Relaxed structures from a DFT study of atomic H adsorbed on Rh(111) precovered with 2.5 (Cp) per nm²

They can include metastable forms and reference structures, such as a clean host or a free molecule. Learned potentials proposed many of the starting structures, and made any amorphous part.

A slab (C20H21Rh100), relaxed in rev-vdW-DF2 with the first 50 atoms held:
141
Lattice="13.4753 0 0 -6.7377 11.67 0 0 0 22.5" pbc="T T F"
Rh 0 1.556 6
Rh 2.695 1.556 6
Rh 5.39 1.556 6
Rh 8.085 1.556 6
Rh 10.78 1.556 6
Rh -1.347 3.89 6
Rh 1.348 3.89 6
Rh 4.043 3.89 6
Rh 6.738 3.89 6
Rh 9.433 3.89 6
Rh -2.695 6.224 6
Rh 0 6.224 6
Rh 2.695 6.224 6
Rh 5.39 6.224 6
Rh 8.085 6.224 6
Rh -4.043 8.558 6
Rh -1.347 8.558 6
Rh 1.348 8.558 6
Rh 4.043 8.558 6
Rh 6.738 8.558 6
Rh -5.39 10.892 6
Rh -2.695 10.892 6
Rh 0 10.892 6
Rh 2.695 10.892 6
Rh 5.39 10.892 6
Rh 1.348 0.778 8.2
Rh 4.043 0.778 8.2
Rh 6.738 0.778 8.2
Rh 9.433 0.778 8.2
Rh 12.128 0.778 8.2
Rh 0 3.112 8.2
Rh 2.695 3.112 8.2
Rh 5.39 3.112 8.2
Rh 8.085 3.112 8.2
Rh 10.78 3.112 8.2
Rh -1.347 5.446 8.2
Rh 1.348 5.446 8.2
Rh 4.043 5.446 8.2
Rh 6.738 5.446 8.2
Rh 9.433 5.446 8.2
Rh -2.695 7.78 8.2
Rh 0 7.78 8.2
Rh 2.695 7.78 8.2
Rh 5.39 7.78 8.2
Rh 8.085 7.78 8.2
Rh -4.043 10.114 8.2
Rh -1.347 10.114 8.2
Rh 1.348 10.114 8.2
Rh 4.043 10.114 8.2
Rh 6.738 10.114 8.2
Rh 0 4.668 10.348
Rh 5.393 0 10.377
Rh 8.081 0 10.374
Rh -1.339 2.326 10.367
Rh 1.338 2.33 10.372
Rh 4.054 2.331 10.383
Rh 6.735 2.333 10.373
Rh 9.433 2.333 10.366
Rh -2.696 4.678 10.373
Rh 2.695 4.676 10.371
Rh 5.391 4.687 10.371
Rh 8.079 4.677 10.361
Rh -4.044 7.002 10.373
Rh -1.359 7.001 10.37
Rh 1.356 6.995 10.368
Rh 4.044 7.002 10.373
Rh 6.734 7.004 10.389
Rh -2.716 9.332 10.373
Rh -0.004 9.345 10.384
Rh 2.704 9.331 10.357
Rh 5.392 9.337 10.394
Rh 8.084 9.332 10.389
Rh -4.049 11.662 10.361
Rh 4.057 11.654 10.371
Rh 6.737 11.667 10.373
Rh 2.703 1.578 12.499
Rh 10.755 1.566 12.496
Rh -1.363 3.885 12.536
Rh 1.349 3.886 12.54
Rh 4.035 3.872 12.502
Rh 6.741 3.905 12.51
Rh 9.43 3.861 12.501
Rh -0.005 6.233 12.536
Rh -1.334 8.56 12.498
Rh 1.321 8.559 12.5
Rh 6.732 8.558 12.491
Rh -2.719 10.89 12.51
Rh 2.702 10.879 12.504
Rh 8.094 1.565 12.589
Rh 8.084 6.198 12.596
Rh 4.016 8.565 12.602
Rh -5.379 10.91 12.597
Rh 0.001 1.573 12.684
Rh 5.373 1.565 12.712
Rh -2.693 6.209 12.685
Rh 2.672 6.222 12.686
Rh 5.385 6.216 12.711
Rh -4.043 8.562 12.707
Rh 0.005 10.869 12.701
Rh 5.377 10.895 12.711
H -0.01 4.669 13.533
C 7.607 1.284 14.63
C 8.603 6.439 14.634
C 3.965 7.99 14.639
C -5.862 11.238 14.637
C 12.02 0.049 14.729
C 5.29 0.763 14.733
C 0.686 1.034 14.688
C -0.72 1.329 14.72
C 6.24 1.842 14.699
C 3.243 5.727 14.722
C 4.72 5.735 14.73
C 9.973 5.885 14.688
C -2.555 6.965 14.722
C 2.792 7.091 14.69
C 5.151 7.106 14.7
C 8.763 7.909 14.694
C -3.312 8.233 14.729
C 6.252 10.657 14.7
C -0.689 11.163 14.728
C 0.711 11.487 14.688
H 1.461 1.713 15.047
H 10.181 4.876 15.05
H 1.816 7.422 15.047
H -1.151 2.256 15.102
H 6.041 2.841 15.088
H 2.659 4.89 15.107
H -1.538 6.884 15.108
H 6.105 7.441 15.104
H 7.989 8.564 15.093
H 6.063 9.663 15.105
H 1.5 10.825 15.053
H 4.277 11.629 15.144
H 4.285 0.841 15.153
H 8.424 1.771 15.175
H 5.303 4.919 15.157
H 7.805 5.947 15.203
H 3.945 8.924 15.212
H -2.912 9.152 15.158
H -1.085 10.242 15.156
H -5.046 10.785 15.213

A slab (C20H21Rh100), relaxed in rev-vdW-DF2 with the first 50 atoms held:
141
Lattice="13.4753 0 0 -6.7377 11.67 0 0 0 22.5" pbc="T T F"
Rh 0 1.556 6
Rh 2.695 1.556 6
Rh 5.39 1.556 6
Rh 8.085 1.556 6
Rh 10.78 1.556 6
Rh -1.347 3.89 6
Rh 1.348 3.89 6
Rh 4.043 3.89 6
Rh 6.738 3.89 6
Rh 9.433 3.89 6
Rh -2.695 6.224 6
Rh 0 6.224 6
Rh 2.695 6.224 6
Rh 5.39 6.224 6
Rh 8.085 6.224 6
Rh -4.043 8.558 6
Rh -1.347 8.558 6
Rh 1.348 8.558 6
Rh 4.043 8.558 6
Rh 6.738 8.558 6
Rh -5.39 10.892 6
Rh -2.695 10.892 6
Rh 0 10.892 6
Rh 2.695 10.892 6
Rh 5.39 10.892 6
Rh 1.348 0.778 8.2
Rh 4.043 0.778 8.2
Rh 6.738 0.778 8.2
Rh 9.433 0.778 8.2
Rh 12.128 0.778 8.2
Rh 0 3.112 8.2
Rh 2.695 3.112 8.2
Rh 5.39 3.112 8.2
Rh 8.085 3.112 8.2
Rh 10.78 3.112 8.2
Rh -1.347 5.446 8.2
Rh 1.348 5.446 8.2
Rh 4.043 5.446 8.2
Rh 6.738 5.446 8.2
Rh 9.433 5.446 8.2
Rh -2.695 7.78 8.2
Rh 0 7.78 8.2
Rh 2.695 7.78 8.2
Rh 5.39 7.78 8.2
Rh 8.085 7.78 8.2
Rh -4.043 10.114 8.2
Rh -1.347 10.114 8.2
Rh 1.348 10.114 8.2
Rh 4.043 10.114 8.2
Rh 6.738 10.114 8.2
Rh 8.082 9.335 10.338
Rh 5.392 0 10.374
Rh 8.081 0.002 10.391
Rh 10.778 -0.001 10.374
Rh 13.464 -0.001 10.369
Rh 1.343 2.344 10.384
Rh 4.052 2.329 10.357
Rh 6.739 2.335 10.395
Rh 9.431 2.33 10.387
Rh 12.107 2.329 10.371
Rh 0.004 4.668 10.375
Rh 2.691 4.667 10.374
Rh 5.406 4.654 10.37
Rh 8.084 4.666 10.374
Rh 10.774 4.66 10.359
Rh -1.336 7 10.383
Rh 1.344 7.001 10.373
Rh 4.043 6.999 10.373
Rh 6.747 6.993 10.375
Rh 9.425 6.998 10.37
Rh -2.694 9.344 10.371
Rh 2.691 9.345 10.362
Rh 5.388 9.346 10.379
Rh 0.001 9.355 10.371
Rh -4.034 11.664 10.367
Rh 0.016 1.557 12.498
Rh 2.669 1.553 12.499
Rh 8.078 1.556 12.491
Rh -1.369 3.889 12.507
Rh 4.051 3.873 12.504
Rh -2.686 6.247 12.499
Rh 5.363 6.205 12.515
Rh -1.358 8.541 12.503
Rh 4.013 8.543 12.522
Rh -4.064 8.567 12.51
Rh 1.348 8.572 12.509
Rh 6.772 8.582 12.534
Rh -5.396 10.873 12.506
Rh 5.361 1.558 12.604
Rh 9.446 3.906 12.589
Rh 2.689 6.224 12.586
Rh 2.698 10.869 12.598
Rh 10.78 1.562 12.7
Rh 1.352 3.863 12.7
Rh 6.731 3.893 12.715
Rh -0.021 6.233 12.713
Rh 8.103 6.251 12.701
Rh -2.734 10.88 12.694
Rh -0.01 10.882 12.71
Rh 5.409 10.89 12.702
H 5.377 7.784 13.479
C 5.308 0.978 14.64
C 8.989 4.203 14.633
C 2.21 5.948 14.631
C 3.225 11.117 14.639
C 12.27 0.015 14.733
C 4.132 0.083 14.694
C 6.491 0.091 14.701
C 10.097 0.918 14.688
C 11.491 1.27 14.727
C 7.619 3.644 14.699
C 0.656 4.154 14.728
C 2.055 4.481 14.69
C 6.669 4.725 14.74
C -0.106 5.422 14.733
C 8.827 5.67 14.696
C 7.429 5.991 14.744
C 0.842 6.503 14.702
C -2.16 10.386 14.726
C -0.683 10.391 14.73
C 4.605 10.589 14.708
H 9.619 6.334 15.049
H 3.158 0.419 15.054
H 7.446 0.421 15.108
H 9.308 1.562 15.075
H 11.872 2.2 15.15
H 7.413 2.654 15.103
H 2.846 3.821 15.053
H 7.019 6.92 15.139
H 0.642 7.502 15.091
H -2.745 9.552 15.117
H 4.827 9.59 15.084
H 6.55 11.625 15.123
H 5.292 1.913 15.213
H 0.262 3.23 15.153
H 9.802 3.733 15.2
H 5.663 4.65 15.157
H -1.112 5.497 15.152
H 3.03 6.438 15.167
H -0.1 9.572 15.154
H 2.433 10.615 15.206

A slab (C20H21Rh100), relaxed in rev-vdW-DF2 with the first 50 atoms held:
141
Lattice="13.4753 0 0 -6.7377 11.67 0 0 0 22.5" pbc="T T F"
Rh 0 1.556 6
Rh 2.695 1.556 6
Rh 5.39 1.556 6
Rh 8.085 1.556 6
Rh 10.78 1.556 6
Rh -1.347 3.89 6
Rh 1.348 3.89 6
Rh 4.043 3.89 6
Rh 6.738 3.89 6
Rh 9.433 3.89 6
Rh -2.695 6.224 6
Rh 0 6.224 6
Rh 2.695 6.224 6
Rh 5.39 6.224 6
Rh 8.085 6.224 6
Rh -4.043 8.558 6
Rh -1.347 8.558 6
Rh 1.348 8.558 6
Rh 4.043 8.558 6
Rh 6.738 8.558 6
Rh -5.39 10.892 6
Rh -2.695 10.892 6
Rh 0 10.892 6
Rh 2.695 10.892 6
Rh 5.39 10.892 6
Rh 1.348 0.778 8.2
Rh 4.043 0.778 8.2
Rh 6.738 0.778 8.2
Rh 9.433 0.778 8.2
Rh 12.128 0.778 8.2
Rh 0 3.112 8.2
Rh 2.695 3.112 8.2
Rh 5.39 3.112 8.2
Rh 8.085 3.112 8.2
Rh 10.78 3.112 8.2
Rh -1.347 5.446 8.2
Rh 1.348 5.446 8.2
Rh 4.043 5.446 8.2
Rh 6.738 5.446 8.2
Rh 9.433 5.446 8.2
Rh -2.695 7.78 8.2
Rh 0 7.78 8.2
Rh 2.695 7.78 8.2
Rh 5.39 7.78 8.2
Rh 8.085 7.78 8.2
Rh -4.043 10.114 8.2
Rh -1.347 10.114 8.2
Rh 1.348 10.114 8.2
Rh 4.043 10.114 8.2
Rh 6.738 10.114 8.2
Rh -0.002 4.667 10.347
Rh -4.043 11.665 10.345
Rh 5.402 0.003 10.371
Rh 8.086 0.001 10.377
Rh 10.786 -0.001 10.374
Rh 13.462 0.002 10.378
Rh 1.334 2.329 10.373
Rh 4.058 2.335 10.373
Rh 6.742 2.334 10.377
Rh 9.432 2.339 10.379
Rh 12.124 2.326 10.373
Rh -2.699 4.675 10.374
Rh 2.693 4.675 10.368
Rh 5.392 4.678 10.359
Rh 8.081 4.68 10.377
Rh -1.356 6.997 10.372
Rh 1.36 6.999 10.365
Rh 4.043 7.003 10.374
Rh 6.737 6.996 10.387
Rh 9.432 6.998 10.37
Rh -2.7 9.333 10.359
Rh 0.003 9.346 10.386
Rh 2.713 9.331 10.368
Rh 5.38 9.338 10.414
Rh 8.079 9.325 10.36
Rh 2.693 1.56 12.497
Rh -1.357 3.901 12.533
Rh 1.362 3.873 12.539
Rh 4.033 3.865 12.501
Rh 6.728 3.906 12.512
Rh 9.431 3.867 12.499
Rh -0.002 6.238 12.535
Rh -1.329 8.558 12.5
Rh 1.328 8.559 12.502
Rh 6.743 8.568 12.492
Rh -5.357 10.886 12.503
Rh -2.72 10.884 12.507
Rh 2.694 10.878 12.498
Rh 8.085 1.561 12.591
Rh 10.778 1.561 12.592
Rh 5.383 6.201 12.596
Rh -4.036 8.576 12.599
Rh 0.027 1.566 12.691
Rh 5.365 1.568 12.698
Rh -2.688 6.228 12.69
Rh 2.682 6.198 12.675
Rh 8.078 6.218 12.708
Rh 4.033 8.545 12.723
Rh -0.001 10.871 12.707
Rh 5.398 10.882 12.709
H 0.032 4.701 13.517
C 7.562 1.299 14.632
C 11.308 1.29 14.634
C 4.861 6.443 14.636
C -3.998 8.012 14.635
C 0.162 0.823 14.719
C 5.242 0.786 14.722
C -0.813 1.876 14.693
C 6.195 1.861 14.694
C -3.282 5.747 14.728
C 3.514 5.836 14.675
C 8.716 5.76 14.735
C 2.524 6.875 14.718
C -2.827 7.11 14.691
C 8.29 7.133 14.697
C 4.642 7.908 14.711
C 3.228 8.171 14.733
C -0.744 11.182 14.724
C 6.175 11.207 14.72
C 0.658 11.501 14.695
C 4.765 11.495 14.702
H 3.341 4.813 15.016
H 1.171 0.925 15.118
H 4.232 0.868 15.125
H -0.627 2.887 15.057
H 5.993 2.866 15.069
H -2.702 4.912 15.123
H 1.509 6.754 15.1
H -1.85 7.437 15.053
H 7.336 7.486 15.086
H 5.384 8.584 15.134
H -1.159 10.264 15.143
H 6.624 10.304 15.137
H 1.437 10.844 15.084
H 4.002 10.829 15.105
H 8.366 1.782 15.198
H 10.496 1.759 15.201
H 8.13 4.939 15.153
H 5.67 5.979 15.212
H -3.989 8.956 15.192
H 2.77 9.062 15.163

A slab (C20H21Rh100), relaxed in rev-vdW-DF2 with the first 50 atoms held:
141
Lattice="13.4753 0 0 -6.7377 11.67 0 0 0 22.5" pbc="T T F"
Rh 0 1.556 6
Rh 2.695 1.556 6
Rh 5.39 1.556 6
Rh 8.085 1.556 6
Rh 10.78 1.556 6
Rh -1.347 3.89 6
Rh 1.348 3.89 6
Rh 4.043 3.89 6
Rh 6.738 3.89 6
Rh 9.433 3.89 6
Rh -2.695 6.224 6
Rh 0 6.224 6
Rh 2.695 6.224 6
Rh 5.39 6.224 6
Rh 8.085 6.224 6
Rh -4.043 8.558 6
Rh -1.347 8.558 6
Rh 1.348 8.558 6
Rh 4.043 8.558 6
Rh 6.738 8.558 6
Rh -5.39 10.892 6
Rh -2.695 10.892 6
Rh 0 10.892 6
Rh 2.695 10.892 6
Rh 5.39 10.892 6
Rh 1.348 0.778 8.2
Rh 4.043 0.778 8.2
Rh 6.738 0.778 8.2
Rh 9.433 0.778 8.2
Rh 12.128 0.778 8.2
Rh 0 3.112 8.2
Rh 2.695 3.112 8.2
Rh 5.39 3.112 8.2
Rh 8.085 3.112 8.2
Rh 10.78 3.112 8.2
Rh -1.347 5.446 8.2
Rh 1.348 5.446 8.2
Rh 4.043 5.446 8.2
Rh 6.738 5.446 8.2
Rh 9.433 5.446 8.2
Rh -2.695 7.78 8.2
Rh 0 7.78 8.2
Rh 2.695 7.78 8.2
Rh 5.39 7.78 8.2
Rh 8.085 7.78 8.2
Rh -4.043 10.114 8.2
Rh -1.347 10.114 8.2
Rh 1.348 10.114 8.2
Rh 4.043 10.114 8.2
Rh 6.738 10.114 8.2
Rh 0.003 4.667 10.349
Rh 0.003 -0.001 10.377
Rh 2.689 0.004 10.372
Rh 8.084 0.002 10.371
Rh -1.338 2.32 10.379
Rh 1.349 2.327 10.378
Rh 4.034 2.33 10.387
Rh 6.747 2.334 10.369
Rh 9.423 2.337 10.376
Rh -2.695 4.678 10.373
Rh 2.692 4.683 10.37
Rh 5.39 4.681 10.372
Rh 8.085 4.678 10.356
Rh -4.044 7.003 10.371
Rh -1.358 7.001 10.367
Rh 1.359 7.006 10.369
Rh 4.045 7.001 10.372
Rh 6.736 6.996 10.389
Rh -5.386 9.33 10.388
Rh -2.714 9.332 10.372
Rh -0.002 9.346 10.381
Rh 2.701 9.341 10.376
Rh 5.39 9.329 10.367
Rh -1.34 11.659 10.368
Rh 4.035 11.665 10.359
Rh 5.379 1.573 12.501
Rh 10.794 1.572 12.505
Rh -1.369 3.878 12.537
Rh 1.35 3.907 12.531
Rh 4.05 3.875 12.498
Rh 6.747 3.896 12.509
Rh 9.43 3.878 12.504
Rh -0.003 6.243 12.533
Rh 1.319 8.549 12.495
Rh -1.341 8.571 12.502
Rh 6.731 8.584 12.496
Rh -2.686 10.886 12.502
Rh 5.364 10.886 12.513
Rh 8.088 6.199 12.593
Rh 4.05 8.576 12.598
Rh -5.396 10.893 12.582
Rh 2.702 10.903 12.593
Rh -0.025 1.558 12.715
Rh 2.715 1.565 12.703
Rh 8.088 1.581 12.702
Rh -2.688 6.217 12.684
Rh 2.681 6.235 12.686
Rh 5.395 6.216 12.703
Rh -4.049 8.562 12.702
Rh -0.011 10.889 12.711
H -0.046 4.721 13.513
C 8.615 6.426 14.633
C 4.041 7.997 14.634
C 2.222 11.193 14.634
C -5.4 11.435 14.63
C 6.635 0.013 14.733
C 2.522 0.646 14.686
C 0.164 0.66 14.705
C 8.779 0.99 14.695
C 7.375 1.292 14.732
C 0.612 2.022 14.743
C 2.091 2.016 14.73
C 4.725 5.72 14.728
C 3.248 5.758 14.72
C 9.994 5.895 14.69
C -2.555 6.992 14.722
C 2.84 7.136 14.683
C 5.197 7.077 14.698
C 8.75 7.897 14.689
C -3.331 8.248 14.729
C 0.861 10.614 14.699
H 1.875 7.49 15.048
H 3.486 0.3 15.066
H 12.67 0.322 15.079
H 9.561 1.657 15.064
H 6.948 2.212 15.136
H 5.285 4.876 15.134
H 10.22 4.891 15.055
H 2.634 4.955 15.128
H -1.534 6.929 15.102
H 6.156 7.395 15.103
H 7.951 8.535 15.067
H 0.668 9.613 15.087
H 2.684 2.823 15.16
H 0.035 2.85 15.154
H 7.825 5.92 15.199
H 4.071 8.928 15.209
H -2.936 9.174 15.152
H -5.403 10.503 15.203
H 3.035 10.733 15.205
H -1.102 11.592 15.161

A slab (C20H20Rh100), relaxed in rev-vdW-DF2 with the first 50 atoms held:
140
Lattice="13.4753 0 0 -6.7377 11.67 0 0 0 22.5" pbc="T T F"
Rh 0 1.556 6
Rh 2.695 1.556 6
Rh 5.39 1.556 6
Rh 8.085 1.556 6
Rh 10.78 1.556 6
Rh -1.347 3.89 6
Rh 1.348 3.89 6
Rh 4.043 3.89 6
Rh 6.738 3.89 6
Rh 9.433 3.89 6
Rh -2.695 6.224 6
Rh 0 6.224 6
Rh 2.695 6.224 6
Rh 5.39 6.224 6
Rh 8.085 6.224 6
Rh -4.043 8.558 6
Rh -1.347 8.558 6
Rh 1.348 8.558 6
Rh 4.043 8.558 6
Rh 6.738 8.558 6
Rh -5.39 10.892 6
Rh -2.695 10.892 6
Rh 0 10.892 6
Rh 2.695 10.892 6
Rh 5.39 10.892 6
Rh 1.348 0.778 8.2
Rh 4.043 0.778 8.2
Rh 6.738 0.778 8.2
Rh 9.433 0.778 8.2
Rh 12.128 0.778 8.2
Rh 0 3.112 8.2
Rh 2.695 3.112 8.2
Rh 5.39 3.112 8.2
Rh 8.085 3.112 8.2
Rh 10.78 3.112 8.2
Rh -1.347 5.446 8.2
Rh 1.348 5.446 8.2
Rh 4.043 5.446 8.2
Rh 6.738 5.446 8.2
Rh 9.433 5.446 8.2
Rh -2.695 7.78 8.2
Rh 0 7.78 8.2
Rh 2.695 7.78 8.2
Rh 5.39 7.78 8.2
Rh 8.085 7.78 8.2
Rh -4.043 10.114 8.2
Rh -1.347 10.114 8.2
Rh 1.348 10.114 8.2
Rh 4.043 10.114 8.2
Rh 6.738 10.114 8.2
Rh -5.391 9.336 10.339
Rh 5.393 0 10.375
Rh 8.081 0.002 10.391
Rh 10.779 0 10.374
Rh 13.463 0 10.37
Rh 1.343 2.344 10.386
Rh 4.052 2.329 10.357
Rh 6.739 2.335 10.395
Rh 9.431 2.329 10.391
Rh 12.107 2.33 10.373
Rh 0.003 4.668 10.377
Rh 2.691 4.668 10.375
Rh 5.405 4.652 10.371
Rh 8.085 4.665 10.375
Rh 10.774 4.659 10.361
Rh -1.336 7 10.384
Rh 1.345 7 10.374
Rh 4.044 7.001 10.367
Rh 6.746 6.993 10.367
Rh 9.425 6.997 10.371
Rh -2.693 9.344 10.372
Rh 2.688 9.345 10.361
Rh 5.387 9.346 10.372
Rh 0.001 9.355 10.372
Rh -4.034 11.665 10.367
Rh 0.015 1.555 12.5
Rh 2.668 1.554 12.501
Rh 8.08 1.556 12.493
Rh -1.371 3.888 12.511
Rh 4.051 3.876 12.505
Rh -2.688 6.248 12.501
Rh 5.367 6.237 12.497
Rh -1.357 8.54 12.504
Rh 4.043 8.529 12.502
Rh -4.066 8.569 12.511
Rh 1.353 8.573 12.511
Rh 6.75 8.568 12.508
Rh -5.395 10.87 12.506
Rh 5.362 1.56 12.603
Rh 9.443 3.911 12.599
Rh 2.705 6.234 12.59
Rh 2.696 10.865 12.598
Rh 10.783 1.558 12.707
Rh 1.353 3.865 12.7
Rh 6.726 3.896 12.711
Rh -0.018 6.233 12.712
Rh 8.088 6.259 12.695
Rh -2.733 10.879 12.695
Rh -0.008 10.883 12.711
Rh 5.407 10.868 12.694
C 5.306 0.983 14.639
C 8.962 4.242 14.638
C 2.216 5.953 14.631
C 3.22 11.107 14.635
C 4.132 0.086 14.694
C 6.491 0.099 14.701
C 10.119 0.906 14.694
C 11.519 1.229 14.728
C 7.602 3.66 14.699
C 0.659 4.16 14.727
C 2.059 4.486 14.688
C 6.632 4.722 14.729
C -0.101 5.428 14.733
C 8.772 5.708 14.693
C 7.366 6.003 14.726
C 0.847 6.508 14.7
C -2.157 10.39 14.727
C -0.68 10.398 14.731
C 4.589 10.551 14.693
C 5.538 11.63 14.726
H 3.158 0.419 15.055
H 7.445 0.433 15.106
H 9.345 1.561 15.092
H 7.415 2.666 15.103
H 2.849 3.825 15.052
H 5.626 4.63 15.143
H 9.547 6.385 15.058
H 6.934 6.927 15.114
H 0.647 7.508 15.089
H 4.794 9.543 15.06
H -2.739 9.555 15.119
H 6.553 11.551 15.119
H 5.288 1.918 15.212
H 11.92 2.149 15.156
H 0.265 3.238 15.154
H 9.779 3.79 15.213
H -1.106 5.503 15.151
H 3.032 6.44 15.176
H -0.096 9.581 15.158
H 2.421 10.617 15.204
